Relaxed structures from a DFT study of gaseous GaH2(OEt); name: ethoxodihydridogallium

They can include metastable forms and fragments. An ion may have rearranged or come apart. Learned potentials proposed many of the starting structures.

The neutral form of GaH2(OEt) (2 C, 1 Ga, 7 H and 1 O atoms, singlet), relaxed in ωB97X-D3(BJ):
11
pbc="F F F"
Ga -0.572 -0.869 -1.922
H -1.849 -1.479 -1.261
H 0.074 -1.195 -3.296
C 0.71 0.118 1.374
C -0.148 0.78 0.309
O 0.267 0.397 -0.988
H 0.43 0.468 2.372
H 1.765 0.347 1.206
H 0.587 -0.969 1.346
H -1.206 0.532 0.479
H -0.057 1.87 0.381

The cation of GaH2(OEt) (2 C, 1 Ga, 7 H and 1 O atoms, charge +1, doublet), relaxed in ωB97X-D3(BJ):
11
pbc="F F F"
Ga 1.391 0.126 -1.593
H 1.264 -1.254 -2.245
H 2.24 1.33 -1.179
C -0.162 -0.414 1.164
C -1.026 0.317 0.168
O -0.449 0.594 -1.043
H -0.711 -0.584 2.091
H 0.726 0.176 1.415
H 0.136 -1.393 0.776
H -1.984 -0.193 -0.08
H -1.424 1.294 0.525

The anion of GaH2(OEt) (2 C, 1 Ga, 7 H and 1 O atoms, charge -1, doublet), relaxed in ωB97X-D3(BJ):
11
pbc="F F F"
Ga -0.233 0.245 -2.415
H -0.404 1.851 -2.217
H 0.923 -0.207 -3.447
C 0.31 -0.448 1.663
C -0.41 -0.005 0.391
O 0.269 -0.455 -0.731
H -0.219 -0.106 2.562
H 1.327 -0.043 1.678
H 0.382 -1.539 1.691
H -1.447 -0.391 0.423
H -0.499 1.098 0.401
